Relaxed structures: I4/mmm Ba2ZrO4(001) on P42/mnm TiO2(100)

3 cells of Ba2ZrO4(001) on 4 of TiO2(100), with [1-10] along [001]; the film is strained by +3.4% and +0.0% in the plane and −0.8% along its normal. The learned potential PET-MAD placed the film on the substrate, for up to three pairs of terminations. DFT then relaxed up to 6 Å on each side of the interface, with the rest of the substrate held and the rest of the film rigid, and the same atoms of each slab alone.

The interface (18 Ba, 100 O, 32 Ti and 9 Zr atoms), relaxed in r2SCAN+rVV10:
159
Lattice="-5.9148 0 0 -2.9574 -9.175 0 0 0 51.2" pbc="T T F"
O -5.917 -7.46 6.687
O -2.959 -7.46 6.687
O -5.917 -2.873 6.687
O -2.959 -2.873 6.687
Ti -7.397 -6.964 7.662
Ti -4.44 -6.964 7.662
Ti -4.44 -2.377 7.662
Ti -1.482 -2.377 7.662
O -5.912 -5.762 8.444
O -2.955 -5.762 8.444
O -5.912 -1.175 8.444
O -2.955 -1.175 8.444
O -7.393 -8.17 9.031
O -4.435 -8.17 9.031
O -4.435 -3.583 9.031
O -1.478 -3.583 9.031
Ti -5.925 -4.62 9.904
Ti -2.967 -4.62 9.904
Ti -5.925 -0.033 9.904
Ti -2.967 -0.033 9.904
O -7.394 -5.435 10.799
O -4.437 -5.435 10.799
O -4.437 -0.848 10.799
O -1.479 -0.848 10.799
O -5.914 -7.725 11.313
O -2.957 -7.725 11.313
O -5.914 -3.138 11.313
O -2.957 -3.138 11.313
Ti -7.393 -6.881 12.218
Ti -4.436 -6.881 12.218
Ti -4.436 -2.294 12.218
Ti -1.479 -2.294 12.218
O -5.915 -5.983 13.116
O -2.957 -5.983 13.116
O -5.915 -1.396 13.116
O -2.957 -1.396 13.116
O -7.393 -8.277 13.613
O -4.436 -8.277 13.613
O -4.436 -3.689 13.613
O -1.479 -3.689 13.613
Ti -5.915 -4.588 14.511
Ti -2.957 -4.588 14.511
Ti -2.957 0 14.511
Ti 0 0 14.511
O -7.394 -5.485 15.409
O -4.436 -5.485 15.409
O -4.436 -0.898 15.409
O -1.479 -0.898 15.409
O -5.915 -7.779 15.907
O -2.957 -7.779 15.907
O -5.915 -3.192 15.907
O -2.957 -3.192 15.907
Ti -7.393 -6.881 16.805
Ti -4.436 -6.881 16.805
Ti -4.436 -2.294 16.805
Ti -1.479 -2.294 16.805
O -5.915 -5.983 17.703
O -2.957 -5.983 17.703
O -5.915 -1.396 17.703
O -2.957 -1.396 17.703
O -7.393 -8.277 18.201
O -4.436 -8.277 18.201
O -4.436 -3.689 18.201
O -1.479 -3.689 18.201
Ti -5.915 -4.588 19.099
Ti -2.957 -4.588 19.099
Ti -2.957 0 19.099
Ti 0 0 19.099
O -7.391 -5.448 20.015
O -4.439 -5.449 20.016
O -4.44 -0.859 20.002
O -1.476 -0.859 20.002
O -2.96 -7.743 20.541
O -2.96 -3.162 20.526
O -5.916 -3.149 20.513
O -5.915 -7.752 20.551
Ti -7.403 -6.901 21.423
Ti -4.43 -6.899 21.421
Ti -4.446 -2.308 21.392
Ti -1.473 -2.31 21.391
O -2.961 -1.285 22.238
O -5.917 -5.883 22.31
O -2.959 -5.852 22.314
O -5.917 -1.271 22.3
O -7.412 -8.064 22.9
O -4.424 -8.063 22.908
O -4.461 -3.467 22.869
O -1.458 -3.467 22.864
Ti -2.959 -4.586 23.646
Ti -2.96 -0.075 23.574
Ti -5.916 -4.669 23.652
Ti -5.922 -0.094 23.717
O -1.528 -0.65 24.616
O -4.398 -0.63 24.624
O -7.41 -5.098 24.67
O -4.425 -5.111 24.669
O -2.893 -2.95 26.966
O -3.021 -8.852 27.088
O -6.042 -6.388 27.116
Ba -3.001 -6.058 27.088
Ba -6.079 -2.766 27.083
Ba -6 -9.052 27.166
O -4.519 -4.491 28.953
O -1.549 -4.499 29.017
Zr -3.048 -2.973 28.99
O -4.524 -1.442 28.99
O -1.544 -1.429 29.031
Zr -3.034 -9.036 29.14
Zr -5.988 -6.021 29.097
O -7.468 -7.556 29.297
O -4.503 -7.548 29.276
Ba -3.033 -5.926 31.045
Ba -5.998 -2.963 31.021
Ba -5.992 -9.155 31.051
O -3.036 -2.982 31.142
O -5.968 -5.859 31.227
O -0.06 -0.086 31.236
O -5.989 -9.081 33.636
O -3.032 -6.023 33.636
O -5.989 -2.965 33.636
Ba -3.032 -9.077 33.786
Ba -5.989 -6.019 33.786
Ba -3.032 -2.96 33.786
Zr -5.99 -9.079 35.741
O -7.471 -7.552 35.74
O -4.512 -7.549 35.741
Zr -3.032 -6.02 35.741
O -4.513 -4.494 35.74
O -1.555 -4.49 35.741
Zr -5.99 -2.962 35.741
O -4.512 -1.432 35.741
O -1.556 -1.436 35.74
Ba -3.032 -9.077 37.695
Ba -5.989 -6.019 37.695
Ba -3.032 -2.961 37.695
O -5.989 -9.079 37.846
O -3.031 -6.021 37.846
O -5.989 -2.962 37.846
O -3.038 -9.078 40.27
O -5.996 -6.019 40.27
O -3.038 -2.961 40.27
Ba -5.989 -9.076 40.428
Ba -3.032 -6.018 40.428
Ba -5.989 -2.959 40.428
Zr -3.031 -9.076 42.409
O -4.516 -7.551 42.402
O -7.471 -7.55 42.405
Zr -5.988 -6.018 42.409
O -4.513 -4.491 42.405
O -1.558 -4.492 42.402
Zr -3.031 -2.959 42.409
O -4.516 -1.434 42.402
O -1.556 -1.433 42.405
Ba -5.982 -9.073 44.314
Ba -3.024 -6.015 44.314
Ba -5.982 -2.957 44.314
O -3.044 -9.083 44.456
O -6.002 -6.025 44.456
O -3.044 -2.966 44.456

The strained slab of I4/mmm Ba2ZrO4(001) alone (18 Ba, 36 O and 9 Zr atoms), relaxed in r2SCAN+rVV10:
63
Lattice="-5.9148 0 0 -2.9574 -9.175 0 0 0 30.72" pbc="T T F"
O -6.147 -6.162 6.648
O -2.933 -3.095 6.647
O -5.893 -0.046 6.649
Ba -6.069 -8.937 6.771
Ba -2.971 -5.872 6.768
Ba -6.052 -2.812 6.772
O -4.511 -7.55 8.646
O -4.529 -4.494 8.649
Zr -3.05 -9.049 8.694
O -7.479 -7.567 8.743
Zr -5.994 -5.993 8.691
O -1.559 -4.506 8.736
Zr -3.049 -2.934 8.692
O -4.516 -1.449 8.709
O -1.57 -1.433 8.689
Ba -5.999 -9.047 10.666
Ba -3.046 -5.987 10.666
Ba -6.004 -2.929 10.666
O -3.063 -9.143 10.812
O -5.953 -6.084 10.809
O -3.039 -3.03 10.811
O -5.998 -9.078 13.251
O -3.04 -6.02 13.251
O -5.998 -2.961 13.251
Ba -3.041 -9.074 13.402
Ba -5.998 -6.015 13.402
Ba -3.041 -2.957 13.402
Zr -5.998 -9.075 15.357
O -7.479 -7.549 15.356
O -4.521 -7.545 15.356
Zr -3.041 -6.017 15.357
O -4.522 -4.491 15.356
O -1.563 -4.487 15.356
Zr -5.998 -2.959 15.357
O -4.521 -1.429 15.356
O -1.565 -1.432 15.356
Ba -3.04 -9.074 17.31
Ba -5.998 -6.016 17.31
Ba -3.04 -2.957 17.31
O -5.997 -9.075 17.462
O -3.04 -6.017 17.462
O -5.997 -2.959 17.462
O -3.047 -9.074 19.886
O -6.004 -6.016 19.886
O -3.047 -2.958 19.886
Ba -5.997 -9.073 20.043
Ba -3.04 -6.014 20.043
Ba -5.997 -2.956 20.043
Zr -3.039 -9.073 22.025
O -7.479 -7.546 22.02
O -4.524 -7.547 22.017
Zr -5.997 -6.014 22.025
O -4.522 -4.488 22.02
O -1.567 -4.489 22.017
Zr -3.039 -2.956 22.025
O -4.524 -1.431 22.017
O -1.565 -1.43 22.02
Ba -5.99 -9.07 23.929
Ba -3.033 -6.012 23.929
Ba -5.99 -2.953 23.929
O -3.053 -9.08 24.071
O -6.01 -6.021 24.071
O -3.053 -2.963 24.071
